Relaxed point defects in BaSi3O7 (Ama2)

Each is one defect in a periodic cell, named by the atoms that it adds and removes. Nearby atoms may have rearranged, and its site needn't be the most stable one. Unless it was free, the lattice is the bulk crystal's, which may come from another functional.

One interstitial H atom (Ba8HO56Si24, charge +1), loosely relaxed in r2SCAN:
89
Lattice="7.8215 0 4.6882 -7.8215 0 4.6882 0 -17.8651 2.3441" pbc="T T T"
Si 0.424 -3.102 1.261
O 0.301 -8.648 1.37
O -0.251 -11.266 1.947
O -0.247 -4.403 1.864
O 0.554 -1.81 2.255
Si 0.399 -9.846 2.435
H -0.09 -12.081 2.64
O 1.958 -10.127 2.766
O -1.956 -1.463 2.807
Si -0.415 -14.586 3.409
Si -3.468 -1.477 3.369
Si -0.465 -1.375 3.419
Si 4.329 -1.422 3.419
O 0.17 -13.102 3.63
O -3.562 -9.367 3.657
O -0.408 -9.416 3.769
Ba -1.956 -4.961 3.906
O 3.629 -6.729 4.035
O -3.829 -0.024 3.982
O 3.793 -0.022 4.032
O 3.592 -13.534 4.054
O 0.251 -6.774 4.086
O -4.21 -6.728 4.065
O -3.362 -16.085 4.411
Ba -2.125 -11.619 4.407
O -3.551 -2.642 4.485
O 4.232 -2.628 4.491
Si -3.57 -8.044 4.641
Si 4.286 -8.03 4.631
O -0.408 -2.458 4.616
O -0.504 -15.508 4.734
Si -0.424 -8.053 4.706
O 5.858 -7.789 5.031
O -2.003 -7.819 5.075
O 1.87 -16.447 5.204
O 1.903 -3.46 5.43
O -5.878 -3.442 5.435
Si -4.253 -16.474 5.695
Si 3.401 -16.471 5.72
Si 0.391 -16.288 5.824
Si 3.453 -3.126 5.847
Si -4.326 -3.116 5.852
Si 0.38 -3.082 5.909
O -4.362 -8.547 5.995
O 3.499 -8.503 5.993
O 0.332 -8.52 6.082
Ba -5.639 -13.017 6.16
Ba 2.014 -12.877 6.244
O -0.189 -17.722 6.258
O -0.305 -11.189 6.432
O 4.2 -11.133 6.387
O -3.638 -4.415 6.442
O -0.345 -4.391 6.435
O 4.166 -4.418 6.423
O -3.654 -11.16 6.46
Ba -5.893 -6.146 6.637
Ba 1.927 -6.149 6.645
O -4.109 -15.277 6.78
O 3.502 -15.265 6.801
O -4.355 -1.8 6.81
O 3.384 -1.826 6.831
O -7.277 -15.333 7.019
Si 0.36 -9.869 7.008
Si -4.309 -9.824 7.008
Si 3.511 -9.822 6.956
O 0.506 -1.857 6.978
O 0.484 -15.264 7.078
O 1.947 -10.154 7.339
O 5.877 -14.459 7.557
O -1.945 -1.283 7.681
O -1.897 -14.413 7.89
Si 4.367 -14.8 8.104
Si -3.453 -14.817 8.21
Si -0.432 -1.434 8.209
Si -0.365 -14.744 8.38
O -3.512 -9.361 8.352
O -0.385 -9.447 8.41
Ba -1.978 -4.972 8.586
O 3.704 -13.489 8.715
O 0.324 -6.804 8.824
O 0.096 -0.033 8.826
O 0.298 -13.421 8.95
Ba -2.012 -11.74 8.937
O -3.46 -16.129 9.165
O -0.429 -2.603 9.326
O -0.485 -16.012 9.397
Si -0.395 -8.099 9.357
O 2.017 -16.489 9.933
Si 0.527 -16.478 10.554

One interstitial H atom (Ba8HO56Si24, charge -1), loosely relaxed in r2SCAN:
89
Lattice="7.8215 0 4.6882 -7.8215 0 4.6882 0 -17.8651 2.3441" pbc="T T T"
Si 0.444 -3.098 1.182
O -0.292 -11.138 1.681
O -0.229 -4.392 1.811
O 0.503 -1.786 2.15
Si 0.379 -9.83 2.257
O 1.951 -10.12 2.638
O -1.927 -1.328 2.943
O -1.94 -14.374 3.217
Si -0.387 -1.419 3.43
Si -3.436 -1.409 3.501
Si -0.387 -14.759 3.567
O -0.377 -9.379 3.641
O -3.527 -9.388 3.653
Si 3.983 -1.447 3.705
Ba -1.952 -4.955 3.945
O 3.651 -13.358 4.009
O -4.203 -6.757 4.04
O 0.275 -6.74 4.015
O 3.619 -6.719 4.048
O 0.357 -13.457 4.085
Ba -1.95 -11.698 4.286
H 2.603 -1.327 4.341
O -3.501 -16.028 4.524
O -0.312 -2.628 4.498
O -0.414 -16.034 4.574
Si -3.53 -8.055 4.618
Si -0.379 -8.045 4.602
Si 4.286 -8.026 4.619
O -3.456 -2.571 4.621
O 4.333 -2.778 4.71
O -1.953 -7.809 5.006
O 5.864 -7.783 4.998
O 2.059 -16.513 5.309
O -5.845 -3.45 5.396
O 1.911 -3.509 5.64
Si -4.399 -16.451 5.789
Si 0.531 -16.452 5.811
Si 3.605 -16.375 5.794
Si -4.315 -3.095 5.925
Si 0.352 -3.11 5.919
O -7.443 -8.508 5.981
O -4.296 -8.514 5.993
O 0.396 -8.509 5.972
O 3.536 -8.493 6.003
Si 3.466 -3.157 6.034
Ba -5.891 -12.888 6.236
Ba 1.991 -12.876 6.2
O 0.041 -17.86 6.413
O -3.881 -17.831 6.433
O 4.249 -17.675 6.421
O -3.606 -11.13 6.39
O -0.274 -11.136 6.38
O 4.196 -11.135 6.365
O -3.66 -4.453 6.438
O -0.39 -4.423 6.42
Ba -5.864 -6.135 6.591
Ba 1.934 -6.142 6.651
O 4.1 -4.457 6.695
O 3.596 -15.124 6.849
O -7.512 -15.283 6.872
O 0.447 -15.25 6.902
O -4.327 -15.23 6.859
Si 0.391 -9.821 6.95
O -4.471 -1.857 6.92
O 0.285 -1.803 6.879
Si -4.294 -9.83 6.962
Si 3.537 -9.826 6.954
O 3.407 -1.829 6.99
O 1.962 -10.1 7.338
O -1.936 -14.374 7.682
O -2.201 -1.554 7.753
Si -0.673 -1.46 8.143
Si -3.485 -14.681 8.156
Si -0.412 -14.732 8.199
Si 4.316 -14.711 8.257
O -3.554 -9.36 8.347
O -0.375 -9.35 8.321
Ba -2.001 -4.883 8.538
O 0.284 -6.715 8.738
O -0.198 -0.005 8.713
O 0.264 -13.427 8.792
O 3.617 -13.411 8.835
Ba -1.946 -11.668 8.926
O -0.523 -16.009 9.197
O -3.379 -15.91 9.191
O -0.377 -2.633 9.233
Si -0.385 -8.026 9.297
O 1.89 -16.582 9.999
Si 0.345 -16.483 10.465

One interstitial H atom (Ba8HO56Si24, atomic moments summing to 0.5 μB), loosely relaxed in r2SCAN:
89
Lattice="7.8215 0 4.6882 -7.8215 0 4.6882 0 -17.8651 2.3441" pbc="T T T"
Si 0.421 -3.105 1.243
O -0.283 -11.126 1.724
O -0.278 -4.401 1.818
O 0.508 -1.818 2.243
O 0.394 -15.278 2.279
Si 0.393 -9.804 2.29
O 1.953 -10.056 2.733
O -1.955 -1.364 2.932
O -1.954 -14.415 3.124
Si -3.473 -1.431 3.47
Si -0.439 -1.422 3.477
Si 4.354 -1.418 3.477
Si -0.419 -14.745 3.598
O -0.41 -9.355 3.65
O -3.566 -9.361 3.656
Ba -1.965 -4.974 3.922
O 0.253 -6.715 4.047
O 3.635 -6.709 4.05
O 3.625 -13.455 4.148
O -4.206 -6.717 4.053
O -3.917 -0.008 4.089
O 0.278 -13.44 4.162
Ba -1.978 -11.681 4.291
O -3.4 -16.045 4.583
O -0.514 -16.016 4.614
Si -3.555 -8.037 4.623
Si -0.407 -8.032 4.617
Si 4.306 -8.021 4.617
O -3.526 -2.601 4.585
O -0.387 -2.592 4.592
O 4.298 -2.593 4.587
O -1.98 -7.774 5.012
O 5.878 -7.742 5.007
O 1.952 -16.493 5.291
O -5.862 -3.442 5.476
O 1.955 -3.444 5.457
Si -4.34 -16.442 5.821
Si 0.436 -16.432 5.839
Si 3.47 -16.434 5.831
Si -4.321 -3.107 5.926
Si 0.418 -3.11 5.922
Si 3.494 -3.112 5.917
O -7.441 -8.48 6.012
O -4.318 -8.503 5.999
O 0.363 -8.489 5.989
O 3.546 -8.491 5.99
Ba -5.832 -12.929 6.311
Ba 1.952 -12.874 6.29
O -0.005 -17.862 6.443
O 3.907 -17.862 6.443
O -3.649 -11.139 6.415
O -0.326 -11.125 6.419
O 4.215 -11.133 6.391
O -3.624 -4.406 6.499
O -0.279 -4.412 6.49
O 4.192 -4.413 6.485
Ba -5.869 -6.165 6.639
Ba 1.955 -6.175 6.622
O -4.27 -15.28 6.942
O 3.524 -15.262 6.945
Si 3.532 -9.822 6.946
O -4.402 -1.818 6.923
O 0.508 -1.83 6.929
O 3.405 -1.83 6.923
O 0.394 -15.272 6.964
Si -4.301 -9.816 6.981
Si 0.368 -9.812 6.956
O 1.95 -10.102 7.276
O -1.947 -1.349 7.635
O -1.946 -14.412 7.832
Si -0.428 -1.425 8.169
Si -3.485 -14.755 8.28
Si -0.41 -14.754 8.296
Si 4.332 -14.754 8.277
O -3.501 -9.34 8.332
O -0.364 -9.326 8.342
Ba -1.951 -4.964 8.614
O 0.295 -6.693 8.752
O 0.024 -0.006 8.792
O 0.287 -13.455 8.867
O 3.639 -13.456 8.859
Ba -1.95 -11.683 8.952
O -3.404 -16.033 9.288
O -0.509 -16.035 9.302
Si -0.368 -8.01 9.316
O -0.379 -2.597 9.282
H 1.121 -10.783 9.687
O 1.96 -16.482 9.977
Si 0.446 -16.437 10.529
